Relaxed crystal structures

NiHfO4 (P2/c), relaxed in r2SCAN:
{"group": "P2/c", "cell": {"a": 4.672, "b": 5.136, "c": 5.032, "beta": 81.02}, "sites": [["Hf", "2e", 0, 0.2129, 0.25], ["Ni", "2f", 0.5, 0.6548, 0.25], ["O", "4g", 0.2465, 0.0935, 0.9039], ["O", "4g", 0.2663, 0.4215, 0.4856]]}

PbW2O8 (P213), relaxed in r2SCAN:
{"group": "P2_13", "cell": {"a": 9.275}, "sites": [["Pb", "4a", 0.2497, 0.2497, 0.2497], ["W", "4a", 0.5968, 0.5968, 0.5968], ["W", "4a", 0.8543, 0.8543, 0.8543], ["O", "4a", 0.4902, 0.4902, 0.4902], ["O", "4a", 0.7466, 0.7466, 0.7466], ["O", "12b", 0.039, 0.8096, 0.824], ["O", "12b", 0.033, 0.295, 0.1948]]}

NiHf3O8 (P1), relaxed in r2SCAN:
{"group": "P1", "cell": {"a": 5.053, "b": 4.982, "c": 5.238, "alpha": 88.73, "beta": 96.98, "gamma": 93.98}, "sites": [["Hf", "1a", 0.276, 0.04, 0.208], ["Ni", "1a", 0.7531, 0.5148, 0.3293], ["Hf", "1a", 0.7396, 0.9568, 0.7761], ["Hf", "1a", 0.2842, 0.4726, 0.7064], ["O", "1a", 0.0482, 0.299, 0.374], ["O", "1a", 0.9121, 0.777, 0.1254], ["O", "1a", 0.9464, 0.6896, 0.6057], ["O", "1a", 0.0561, 0.2046, 0.8842], ["O", "1a", 0.4836, 0.7365, 0.4262], ["O", "1a", 0.5526, 0.3155, 0.0454], ["O", "1a", 0.5541, 0.2491, 0.5272], ["O", "1a", 0.397, 0.8174, 0.9044]]}

NiHf11O24 (P-1), relaxed in r2SCAN:
{"group": "P-1", "cell": {"a": 6.771, "b": 7.166, "c": 18.869, "alpha": 93.3, "beta": 88.59, "gamma": 63.83}, "sites": [["Ni", "2i", 0.0181, 0.8632, 0.063], ["Hf", "2i", 0.5327, 0.4002, 0.076], ["Hf", "2i", 0.5711, 0.8495, 0.0983], ["Hf", "2i", 0.0983, 0.2935, 0.0856], ["Hf", "2i", 0.2097, 0.0503, 0.243], ["Hf", "2i", 0.2494, 0.5055, 0.2659], ["Hf", "2i", 0.7775, 0.9528, 0.2516], ["Hf", "2i", 0.7345, 0.4973, 0.2308], ["Hf", "2i", 0.8818, 0.7177, 0.4119], ["Hf", "2i", 0.922, 0.1713, 0.4337], ["Hf", "2i", 0.4457, 0.6176, 0.4206], ["Hf", "2i", 0.4081, 0.1627, 0.3975], ["O", "2i", 0.8134, 0.8033, 0.0193], ["O", "2i", 0.4415, 0.1622, 0.0891], ["O", "2i", 0.8396, 0.8935, 0.1433], ["O", "2i", 0.1741, 0.5602, 0.0741], ["O", "2i", 0.8746, 0.1558, 0.0395], ["O", "2i", 0.4887, 0.6702, 0.0315], ["O", "2i", 0.7767, 0.5021, 0.1193], ["O", "2i", 0.2003, 0.9824, 0.1201], ["O", "2i", 0.4723, 0.4573, 0.1846], ["O", "2i", 0.126, 0.8139, 0.254], ["O", "2i", 0.5094, 0.5516, 0.3141], ["O", "2i", 0.8591, 0.1916, 0.2437], ["O", "2i", 0.5413, 0.8353, 0.2094], ["O", "2i", 0.1076, 0.3465, 0.2019], ["O", "2i", 0.4467, 0.1718, 0.2846], ["O", "2i", 0.8786, 0.6545, 0.2935], ["O", "2i", 0.1461, 0.1197, 0.3499], ["O", "2i", 0.7986, 0.4789, 0.4219], ["O", "2i", 0.1839, 0.213, 0.4811], ["O", "2i", 0.5305, 0.8558, 0.4104], ["O", "2i", 0.2104, 0.4966, 0.3796], ["O", "2i", 0.7783, 0.0152, 0.3693], ["O", "2i", 0.1168, 0.838, 0.4528], ["O", "2i", 0.5519, 0.3183, 0.4617]]}

Tl2WO6 (P321), relaxed in r2SCAN+U:
{"group": "P321", "cell": {"a": 9.115, "c": 4.992}, "sites": [["Tl", "3e", 0.3836, 0, 0], ["Tl", "3f", 0.7199, 0, 0.5], ["W", "1a", 0, 0, 0], ["W", "2d", "1/3", "2/3", 0.499], ["O", "6g", 0.1252, 0.9268, 0.7832], ["O", "6g", 0.4002, 0.536, 0.72], ["O", "6g", 0.2429, 0.7758, 0.2806]]}

Tl2WO6 (P2/c), relaxed in r2SCAN:
{"group": "P2/c", "cell": {"a": 7.518, "b": 5.26, "c": 12.068, "beta": 97.62}, "sites": [["W", "4g", 0.2728, 0.2596, 0.397], ["Tl", "2e", 0, 0.7731, 0.25], ["Tl", "2f", 0.5, 0.7107, 0.25], ["Tl", "4g", 0.2202, 0.2455, 0.0975], ["O", "4g", 0.1544, 0.5436, 0.4377], ["O", "4g", 0.4964, 0.404, 0.388], ["O", "4g", 0.3085, 1.0193, 0.2802], ["O", "4g", 0.3356, 0.1081, 0.5295], ["O", "4g", 0.0353, 0.0863, 0.3742], ["O", "4g", 0.2187, 0.5075, 0.2364]]}

Tl2WO6 (Pbcn), relaxed in r2SCAN:
{"group": "Pbcn", "cell": {"a": 15.441, "b": 5.688, "c": 5.503}, "sites": [["W", "4c", 0, 0.1782, 0.25], ["Tl", "8d", 0.1814, 0.7265, 0.3387], ["O", "8d", 0.0832, 0.3685, 0.3409], ["O", "8d", 0.4394, 0.3931, 0.4424], ["O", "8d", 0.7447, 0.5042, 0.4047]]}

Tl2WO6 (Aea2), relaxed in r2SCAN:
{"group": "Aea2", "cell": {"a": 5.252, "b": 16.256, "c": 5.656}, "sites": [["Tl", "8b", 0.0376, 0.1819, 0], ["W", "4a", 0, 0, 0.3792], ["O", "8b", 0.1565, 0.0985, 0.2925], ["O", "8b", 0.2332, 0.2717, 0.251], ["O", "8b", 0.2395, 0.4613, 0.0732]]}
